Relaxed structures: P6/mmm LaCu2(10-11) on I4/mmm TiAl3(001)

5 cells of LaCu2(10-11) on 8 of TiAl3(001), with [10-1-2] along [1-10]; the film is strained by +1.0% and +0.8% in the plane and −1.1% along its normal. The learned potential PET-MAD placed the film on the substrate, for up to three pairs of terminations. DFT then relaxed up to 6 Å on each side of the interface, with the rest of the substrate held and the rest of the film rigid, and the same atoms of each slab alone.

The interface (72 Al, 50 Cu, 25 La and 24 Ti atoms), relaxed in r2SCAN+rVV10:
171
Lattice="-7.6313 7.6313 0 -3.8156 -11.4469 0 0 0 38.4" pbc="T T F"
Al -3.818 -7.636 7.365
Al -7.633 -3.82 7.365
Al -3.818 -3.82 7.365
Al -7.633 -0.005 7.365
Al -3.818 -0.005 7.365
Al -0.002 -0.005 7.365
Al -7.633 3.811 7.365
Al -3.818 3.811 7.365
Ti -5.726 -5.729 7.47
Ti -1.91 -5.729 7.47
Ti -9.541 -1.913 7.47
Ti -5.726 -1.913 7.47
Ti -1.91 -1.913 7.47
Ti -5.726 1.902 7.47
Ti -1.91 1.902 7.47
Ti -5.726 5.718 7.47
Al -3.817 -9.538 9.515
Al -5.727 -7.633 9.515
Al -7.633 -5.723 9.515
Al -3.817 -5.723 9.515
Al -9.543 -3.817 9.515
Al -5.727 -3.817 9.515
Al -1.912 -3.817 9.515
Al -7.633 -1.907 9.515
Al -3.817 -1.907 9.515
Al -9.543 -0.002 9.515
Al -5.727 -0.002 9.515
Al -1.911 -0.002 9.515
Al -7.633 1.909 9.515
Al -3.817 1.909 9.515
Al -5.727 3.814 9.515
Al -7.633 5.724 9.515
Ti -3.816 -7.631 11.717
Al -5.725 -5.724 11.653
Al -1.909 -5.724 11.653
Ti -7.632 -3.816 11.717
Ti -3.816 -3.816 11.717
Al -9.54 -1.908 11.653
Al -5.725 -1.908 11.653
Al -1.909 -1.908 11.653
Ti -7.632 0 11.717
Ti -3.816 0 11.717
Ti 0 0 11.717
Al -5.725 1.908 11.653
Al -1.909 1.908 11.653
Ti -7.632 3.816 11.717
Ti -3.816 3.816 11.717
Al -5.725 5.723 11.653
Al -3.818 -9.543 13.821
Al -5.722 -7.638 13.826
Al -7.626 -5.726 13.825
Al -3.809 -5.726 13.832
Al -9.54 -3.813 13.825
Al -5.712 -3.812 13.836
Al -1.911 -3.82 13.849
Al -7.629 -1.902 13.836
Al -3.813 -1.909 13.837
Al -9.535 -0.002 13.829
Al -5.726 -0.002 13.833
Al -1.91 -0.002 13.831
Al -7.634 1.9 13.842
Al -3.816 1.905 13.838
Al -5.728 3.811 13.83
Al -7.64 5.72 13.826
Al -3.818 -7.642 15.879
Ti -9.543 -5.711 15.923
Ti -5.712 -5.728 15.937
Al -7.618 -3.814 15.918
Al -7.626 -0.002 15.948
Al -3.816 0 15.915
Al -0.005 -0.005 15.896
Al -7.635 3.806 15.933
Al -3.819 3.813 15.925
Ti -1.911 -5.728 16.026
Al -3.81 -3.824 15.965
Ti -9.524 -1.921 15.959
Ti -5.726 -1.905 15.994
Ti -1.904 -1.92 15.987
Ti -5.722 1.899 15.973
Ti -1.92 1.905 16.007
Al -3.809 -9.581 17.916
Al -9.533 -0.071 17.915
Al -5.672 3.844 17.931
Al -5.748 -7.6 18.008
Al -3.879 -5.756 18.004
Al -7.619 -5.72 17.961
Al -9.5 -3.861 17.994
Al -5.777 -3.819 18.036
Al -3.784 -1.966 17.966
Al -5.726 0.004 17.974
Al -1.938 0.041 17.982
Al -7.63 1.978 18.044
Al -7.579 5.713 17.973
Al -7.604 -1.928 18.197
Al -3.893 1.921 18.196
Al -1.909 -3.836 18.263
Cu -9.741 -1.954 19.609
Cu -1.746 -1.645 19.611
Cu -7.622 -7.426 19.739
Cu -4.125 -4.051 19.771
Cu -11.082 -4.087 19.959
Cu -6.739 0.975 20.046
Cu -5.327 -6.302 20.209
La -5.431 -9.451 20.601
La -2.197 -6.381 20.668
Cu -7.744 -1.133 20.704
La -7.718 -4.21 20.772
La -4.674 -1.14 20.796
Cu -4.641 1.983 20.781
La -6.913 4.193 20.78
Cu -2.327 -3.368 21.096
Cu -4.361 -7.442 22.652
Cu -9.77 -5.14 22.769
Cu -6.711 -2.132 22.799
Cu -3.59 0.916 22.793
Cu -8.896 3.166 22.921
La -9.798 -2.077 22.999
La -7.414 -7.448 23.092
La -4.407 -4.425 23.145
La -1.353 -1.279 23.087
La -6.661 0.931 23.179
Cu -5.238 -9.61 23.632
Cu -2.213 -6.628 23.666
Cu -7.586 -4.291 23.703
Cu -4.499 -1.258 23.704
Cu -6.762 4.133 23.716
Cu -3.958 -10.938 25.351
Cu -6.247 -5.596 25.351
Cu -3.195 -2.543 25.351
Cu -8.537 -0.254 25.351
Cu -5.484 2.799 25.351
La -4.033 -7.809 25.791
La -9.375 -5.52 25.791
La -6.323 -2.468 25.791
La -3.27 0.585 25.791
La -8.612 2.874 25.791
Cu -7.162 -7.734 26.23
Cu -4.11 -4.681 26.23
Cu -9.452 -2.392 26.23
Cu -1.057 -1.629 26.23
Cu -6.399 0.661 26.23
Cu -5.935 -8.954 28.031
Cu -2.882 -5.901 28.031
Cu -8.224 -3.612 28.031
Cu -5.172 -0.559 28.031
Cu -7.461 4.783 28.031
La -5.993 -5.848 28.332
La -11.335 -3.559 28.332
La -2.941 -2.795 28.332
La -8.283 -0.506 28.332
La -5.23 2.547 28.332
Cu -3.796 -8.042 28.948
Cu -9.138 -5.752 28.948
Cu -6.085 -2.7 28.948
Cu -3.033 0.353 28.948
Cu -8.375 2.642 28.948
Cu -7.759 -7.139 30.539
Cu -4.706 -4.087 30.539
Cu -10.048 -1.798 30.539
Cu -1.654 -1.034 30.539
Cu -6.996 1.255 30.539
La -5.535 -9.36 31.006
La -2.483 -6.308 31.006
La -7.825 -4.018 31.006
La -4.772 -0.966 31.006
La -7.062 4.376 31.006
Cu -5.565 -6.281 31.158
Cu -10.907 -3.992 31.158
Cu -2.513 -3.229 31.158
Cu -7.855 -0.939 31.158
Cu -4.802 2.113 31.158

The strained slab of P6/mmm LaCu2(10-11) alone (50 Cu and 25 La atoms), relaxed in r2SCAN+rVV10:
75
Lattice="-7.6313 7.6313 0 -3.8156 -11.4469 0 0 0 24" pbc="T T F"
Cu -7.624 -7.277 6.501
Cu -4.572 -4.225 6.502
Cu -9.914 -1.935 6.502
Cu -1.519 -1.172 6.501
Cu -6.861 1.117 6.501
La -5.375 -9.522 6.817
La -2.322 -6.469 6.817
La -7.664 -4.18 6.817
La -4.612 -1.127 6.817
La -6.901 4.214 6.817
Cu -5.467 -6.38 7.141
Cu -10.809 -4.091 7.141
Cu -2.415 -3.328 7.141
Cu -7.757 -1.039 7.141
Cu -4.704 2.014 7.141
Cu -4.203 -7.635 8.869
Cu -9.545 -5.346 8.869
Cu -6.492 -2.293 8.869
Cu -3.44 0.759 8.869
Cu -8.781 3.049 8.869
La -7.352 -7.532 9.367
La -4.3 -4.479 9.367
La -9.642 -2.19 9.367
La -1.248 -1.427 9.367
La -6.589 0.863 9.367
Cu -5.137 -9.755 9.797
Cu -7.426 -4.413 9.797
Cu -4.374 -1.361 9.797
Cu -9.716 0.929 9.797
Cu -6.663 3.981 9.797
Cu -3.886 -11.014 11.564
Cu -6.175 -5.672 11.564
Cu -3.123 -2.619 11.564
Cu -8.464 -0.33 11.564
Cu -5.412 2.723 11.564
La -3.961 -7.885 12.004
La -9.303 -5.596 12.004
La -6.251 -2.543 12.004
La -3.198 0.509 12.004
La -8.54 2.798 12.004
Cu -7.09 -7.81 12.443
Cu -4.038 -4.757 12.443
Cu -9.38 -2.468 12.443
Cu -0.985 -1.705 12.443
Cu -6.327 0.585 12.443
Cu -5.863 -9.03 14.245
Cu -2.81 -5.977 14.245
Cu -8.152 -3.688 14.245
Cu -5.099 -0.635 14.245
Cu -7.389 4.707 14.245
La -5.921 -5.924 14.546
La -11.263 -3.635 14.546
La -2.868 -2.871 14.546
La -8.21 -0.582 14.546
La -5.158 2.47 14.546
Cu -3.724 -8.118 15.161
Cu -9.066 -5.828 15.161
Cu -6.013 -2.776 15.161
Cu -2.961 0.277 15.161
Cu -8.303 2.566 15.161
Cu -7.686 -7.215 16.752
Cu -4.634 -4.163 16.752
Cu -9.976 -1.874 16.752
Cu -1.581 -1.11 16.752
Cu -6.923 1.179 16.752
La -5.463 -9.436 17.22
La -2.411 -6.383 17.22
La -7.753 -4.094 17.22
La -4.7 -1.042 17.22
La -6.989 4.3 17.22
Cu -5.493 -6.357 17.372
Cu -10.835 -4.068 17.372
Cu -2.441 -3.305 17.372
Cu -7.783 -1.015 17.372
Cu -4.73 2.037 17.372

The interface (72 Al, 50 Cu, 25 La and 24 Ti atoms), relaxed in r2SCAN+rVV10:
171
Lattice="-7.6313 7.6313 0 -3.8156 -11.4469 0 0 0 38.4" pbc="T T F"
Al -3.816 -9.539 7.413
Al -5.726 -7.629 7.413
Al -7.631 -5.723 7.413
Al -3.816 -5.723 7.413
Al -9.541 -3.814 7.413
Al -5.726 -3.814 7.413
Al -1.91 -3.814 7.413
Al -7.631 -1.908 7.413
Al -3.816 -1.907 7.413
Al -9.541 0.002 7.413
Al -5.726 0.002 7.413
Al -1.91 0.002 7.413
Al -7.631 1.908 7.413
Al -3.816 1.908 7.413
Al -5.726 3.818 7.413
Al -7.631 5.724 7.413
Ti -3.815 -7.633 9.453
Al -5.724 -5.724 9.512
Al -1.908 -5.724 9.512
Ti -7.63 -3.817 9.453
Ti -3.815 -3.817 9.453
Al -9.54 -1.908 9.512
Al -5.724 -1.908 9.512
Al -1.908 -1.908 9.512
Ti -7.63 -0.001 9.453
Ti -3.815 -0.001 9.453
Al -5.724 1.908 9.512
Al -1.908 1.908 9.512
Ti -7.63 3.814 9.453
Ti -3.815 3.814 9.453
Al -5.724 5.723 9.512
Ti -7.63 7.63 9.453
Al -3.816 -9.54 11.599
Al -5.724 -7.631 11.598
Al -7.631 -5.724 11.599
Al -3.816 -5.724 11.599
Al -9.54 -3.815 11.598
Al -5.724 -3.815 11.598
Al -1.909 -3.815 11.598
Al -7.631 -1.909 11.599
Al -3.816 -1.909 11.599
Al -9.54 0 11.598
Al -5.724 0 11.598
Al -1.909 0 11.598
Al -7.632 1.907 11.599
Al -3.816 1.907 11.599
Al -5.724 3.816 11.598
Al -7.632 5.723 11.599
Al -7.629 -7.63 13.732
Al -3.822 -7.63 13.733
Ti -9.537 -5.724 13.712
Ti -5.726 -5.719 13.715
Ti -1.908 -5.724 13.713
Al -7.633 -3.81 13.735
Al -3.816 -3.811 13.748
Ti -9.544 -1.907 13.715
Ti -5.726 -1.901 13.715
Ti -1.908 -1.909 13.723
Al -7.635 -0.002 13.733
Al -3.811 -0.004 13.742
Al -0.006 0 13.75
Ti -5.723 1.906 13.724
Ti -1.914 1.91 13.715
Al -7.635 3.82 13.74
Al -7.609 -5.718 15.84
Al -3.834 -5.724 15.836
Al -9.539 -3.798 15.841
Al -7.642 -1.894 15.85
Al -9.547 -0.02 15.84
Al -5.715 -0.02 15.848
Al -7.637 1.903 15.842
Al -3.794 1.899 15.845
Al -5.717 3.822 15.843
Al -3.828 -9.536 15.857
Al -5.735 -7.623 15.85
Al -5.726 -3.805 15.858
Al -1.914 -3.785 15.852
Al -3.791 -1.91 15.878
Al -1.906 -0.024 15.88
Al -7.665 5.73 15.856
Al -9.497 -5.726 17.814
Al -9.54 1.866 17.81
Al -5.732 -1.89 17.918
Al -5.709 1.898 17.85
Al -1.925 1.913 17.92
Ti -3.852 -7.614 17.961
Al -5.748 -5.72 18.009
Ti -3.828 -3.854 17.987
Ti -11.408 -3.805 17.992
Ti -7.648 -3.78 17.96
Al -9.541 -1.881 18.004
Ti -3.802 -0.015 17.978
Ti -7.656 3.838 17.974
Ti -7.603 0.033 18.09
Ti -3.841 3.789 18.083
Al -1.904 -1.914 18.39
Cu -7.54 -5.597 19.789
Cu -9.681 -0.103 19.794
Cu -4.268 -2.237 19.862
Cu -1.594 0.436 19.857
Cu -6.669 2.817 19.998
Cu -5.302 -4.508 20.279
Cu -10.772 -2.335 20.277
La -5.27 -7.781 20.661
La -2.145 -4.709 20.696
La -7.497 -2.381 20.652
La -4.568 0.749 20.674
La -6.739 5.949 20.698
Cu -7.625 0.729 20.763
Cu -4.579 3.794 20.751
Cu -2.288 -1.542 20.939
Cu -4.312 -5.641 22.622
Cu -9.638 -3.334 22.624
Cu -6.535 -0.364 22.729
Cu -3.478 2.705 22.726
Cu -1.193 -2.633 22.794
La -7.34 -5.646 23.027
La -9.637 -0.308 23.03
La -4.298 -2.628 23.067
La -1.203 0.472 23.067
La -6.586 2.745 23.169
Cu -5.143 -7.812 23.608
Cu -2.118 -4.809 23.634
Cu -7.47 -2.507 23.61
Cu -4.371 0.535 23.612
Cu -6.648 5.916 23.632
Cu -3.854 -9.132 25.297
Cu -6.143 -3.79 25.297
Cu -3.091 -0.737 25.297
Cu -8.433 1.552 25.297
Cu -5.38 4.604 25.297
La -3.929 -6.003 25.737
La -9.271 -3.714 25.737
La -6.219 -0.661 25.737
La -3.166 2.391 25.737
La -8.508 4.68 25.737
Cu -7.058 -5.928 26.177
Cu -4.006 -2.875 26.177
Cu -9.348 -0.586 26.177
Cu -0.953 0.177 26.177
Cu -6.295 2.466 26.177
Cu -5.831 -7.148 27.978
Cu -2.778 -4.095 27.978
Cu -8.12 -1.806 27.978
Cu -5.068 1.247 27.978
Cu -7.357 6.588 27.978
La -3.6 -9.384 28.279
La -5.889 -4.042 28.279
La -2.837 -0.989 28.279
La -8.178 1.3 28.279
La -5.126 4.352 28.279
Cu -3.692 -6.236 28.895
Cu -9.034 -3.946 28.895
Cu -5.981 -0.894 28.895
Cu -2.929 2.159 28.895
Cu -8.271 4.448 28.895
Cu -7.655 -5.333 30.485
Cu -4.602 -2.281 30.485
Cu -9.944 0.008 30.485
Cu -1.55 0.772 30.485
Cu -6.891 3.061 30.485
La -5.431 -7.554 30.953
La -2.379 -4.502 30.953
La -7.721 -2.212 30.953
La -4.668 0.84 30.953
La -6.958 6.182 30.953
Cu -5.461 -4.475 31.105
Cu -10.803 -2.186 31.105
Cu -2.409 -1.423 31.105
Cu -7.751 0.866 31.105
Cu -4.698 3.919 31.105
